Relaxed structures: P4/nmm BiOBr(001) on P-3m1 Sm2O2Se(01-11)

4 cells of BiOBr(001) on 2 of Sm2O2Se(01-11), with [100] along [2-1-10]; the film is strained by +0.0% and −1.7% in the plane and +1.6% along its normal. The learned potential PET-MAD placed the film on the substrate, for up to three pairs of terminations. DFT then relaxed up to 6 Å on each side of the interface, with the rest of the substrate held and the rest of the film rigid, and the same atoms of each slab alone.

The interface (24 Bi, 24 Br, 48 O, 12 Se and 24 Sm atoms), relaxed in r2SCAN+rVV10:
132
Lattice="3.9268 0 0 0 15.439 0 0 0 53.76" pbc="T T F"
O 3.926 3.087 6.575
O 1.962 10.806 6.575
Se 1.963 7.395 6.994
Se 0 15.115 6.994
Sm 1.962 2.127 7.097
Sm 3.925 9.847 7.097
Sm 3.926 5.106 7.453
Sm 1.962 12.826 7.453
O 1.963 4.166 8.149
O 3.926 11.886 8.149
O 1.965 1.567 9.266
O 0.001 9.287 9.266
Sm 3.926 0.562 9.937
Sm 1.963 8.282 9.937
Se 3.925 5.965 10.152
Se 1.962 13.685 10.152
Sm 1.965 3.622 10.294
Sm 0.001 11.341 10.294
O 0.002 2.641 10.969
O 1.965 10.36 10.969
O 0 0.104 12.161
O 1.963 7.823 12.161
Sm 0 6.793 12.918
Sm 1.963 14.512 12.918
Se 1.963 4.494 13.053
Se 0 12.214 13.053
Sm 0 2.196 13.188
Sm 1.963 9.915 13.188
O 1.963 1.165 13.945
O 0 8.885 13.945
O 0 6.325 15.214
O 1.963 14.045 15.214
Sm 1.963 5.295 15.971
Sm 0 13.014 15.971
Se 0 2.996 16.106
Se 1.963 10.716 16.106
Sm 1.963 0.698 16.241
Sm 0 8.417 16.241
O 1.963 7.387 16.998
O 0 15.106 16.998
O 1.95 4.843 18.259
O 0.016 12.562 18.258
Sm 3.914 3.809 18.973
Sm 1.978 11.528 18.972
Se 1.966 1.5 19.134
Se 0 9.219 19.134
Sm 1.946 6.929 19.317
Sm 0.02 14.648 19.316
O 3.905 5.897 20.04
O 1.988 13.616 20.038
O 3.899 3.284 21.2
O 1.995 11.003 21.199
Sm 1.951 2.308 21.957
Sm 0.017 10.027 21.956
Se 0.064 0.032 22.347
Sm 3.874 5.356 22.285
Sm 2.021 13.076 22.283
Se 1.903 7.752 22.351
O 1.896 4.356 22.877
O 0.072 12.077 22.872
Br 2.951 2.229 25.242
Br 2.983 9.948 25.244
Br 3.083 6.078 25.343
Br 2.847 13.797 25.344
Bi 0.998 0.306 26.842
Bi 1.029 4.161 26.843
Bi 1.01 8.026 26.841
Bi 0.98 11.881 26.846
O 2.945 0.303 28.082
O 1.001 2.227 28.109
O 2.987 4.154 28.093
O 1.03 6.093 28.108
O 2.99 8.023 28.082
O 1.004 9.946 28.11
O 2.947 11.874 28.095
O 0.975 13.813 28.11
Bi 2.984 6.091 29.348
Bi 2.969 2.231 29.354
Bi 2.964 9.949 29.355
Bi 2.949 13.811 29.35
Br 1.003 0.299 30.92
Br 1.003 4.159 30.92
Br 1.003 8.019 30.92
Br 1.003 11.878 30.92
Br 2.965 2.226 33.532
Br 2.965 6.086 33.532
Br 2.965 9.946 33.532
Br 2.965 13.806 33.532
Bi 1.002 0.297 35.102
Bi 1.002 4.157 35.102
Bi 1.002 8.016 35.102
Bi 1.002 11.876 35.102
O 2.965 0.299 36.355
O 1.003 2.227 36.374
O 2.965 4.159 36.355
O 1.003 6.086 36.374
O 2.965 8.019 36.355
O 1.003 9.946 36.374
O 2.965 11.879 36.355
O 1.003 13.806 36.374
Bi 2.966 2.229 37.627
Bi 2.966 6.089 37.627
Bi 2.966 9.948 37.627
Bi 2.966 13.808 37.627
Br 1.003 0.299 39.198
Br 1.003 4.159 39.198
Br 1.003 8.019 39.198
Br 1.003 11.878 39.198
Br 2.965 2.226 41.81
Br 2.965 6.086 41.81
Br 2.965 9.946 41.81
Br 2.965 13.806 41.81
Bi 1 0.299 43.365
Bi 1 4.159 43.365
Bi 1 8.019 43.365
Bi 1 11.879 43.365
O 2.963 0.299 44.614
O 1 2.228 44.634
O 2.963 4.159 44.614
O 1 6.087 44.634
O 2.963 8.019 44.614
O 1 9.947 44.634
O 2.963 11.878 44.614
O 1 13.807 44.634
Bi 2.961 2.226 45.878
Bi 2.961 6.086 45.878
Bi 2.961 9.946 45.878
Bi 2.961 13.805 45.878
Br 0.999 0.3 47.484
Br 0.999 4.159 47.484
Br 0.999 8.019 47.484
Br 0.999 11.879 47.484

The strained slab of P4/nmm BiOBr(001) alone (24 Bi, 24 Br and 24 O atoms), relaxed in r2SCAN+rVV10:
72
Lattice="3.9268 0 0 0 15.439 0 0 0 35.84" pbc="T T F"
Br 2.977 2.266 6.805
Br 2.977 6.126 6.805
Br 2.977 9.985 6.805
Br 2.977 13.845 6.805
Bi 1.013 0.335 8.401
Bi 1.013 4.195 8.401
Bi 1.013 8.055 8.401
Bi 1.013 11.915 8.401
O 2.977 0.335 9.642
O 2.977 4.195 9.642
O 2.977 8.054 9.642
O 2.977 11.914 9.642
O 1.013 2.265 9.666
O 1.013 6.125 9.666
O 1.013 9.985 9.666
O 1.013 13.845 9.666
Bi 2.977 2.265 10.907
Bi 2.977 6.125 10.907
Bi 2.977 9.985 10.907
Bi 2.977 13.844 10.907
Br 1.014 0.335 12.473
Br 1.014 4.194 12.473
Br 1.014 8.054 12.473
Br 1.014 11.914 12.473
Br 2.976 2.262 15.085
Br 2.976 6.122 15.085
Br 2.976 9.981 15.085
Br 2.976 13.841 15.085
Bi 1.012 0.332 16.656
Bi 1.012 4.192 16.656
Bi 1.012 8.052 16.656
Bi 1.012 11.912 16.656
O 2.976 0.335 17.909
O 1.014 2.262 17.928
O 2.976 4.195 17.909
O 1.014 6.122 17.928
O 2.976 8.055 17.909
O 1.014 9.982 17.928
O 2.976 11.914 17.909
O 1.014 13.841 17.928
Bi 2.977 2.264 19.18
Bi 2.977 6.124 19.18
Bi 2.977 9.984 19.18
Bi 2.977 13.844 19.18
Br 1.014 0.335 20.752
Br 1.014 4.194 20.752
Br 1.014 8.054 20.752
Br 1.014 11.914 20.752
Br 2.976 2.262 23.363
Br 2.976 6.122 23.363
Br 2.976 9.981 23.363
Br 2.976 13.841 23.363
Bi 1.011 0.335 24.919
Bi 1.011 4.195 24.919
Bi 1.011 8.054 24.919
Bi 1.011 11.914 24.919
O 2.974 0.335 26.168
O 1.011 2.263 26.188
O 2.974 4.194 26.168
O 1.011 6.123 26.188
O 2.974 8.054 26.168
O 1.011 9.983 26.188
O 2.974 11.914 26.168
O 1.011 13.842 26.188
Bi 2.971 2.262 27.432
Bi 2.971 6.121 27.432
Bi 2.971 9.981 27.432
Bi 2.971 13.841 27.432
Br 1.01 0.335 29.038
Br 1.01 4.195 29.038
Br 1.01 8.055 29.038
Br 1.01 11.914 29.038
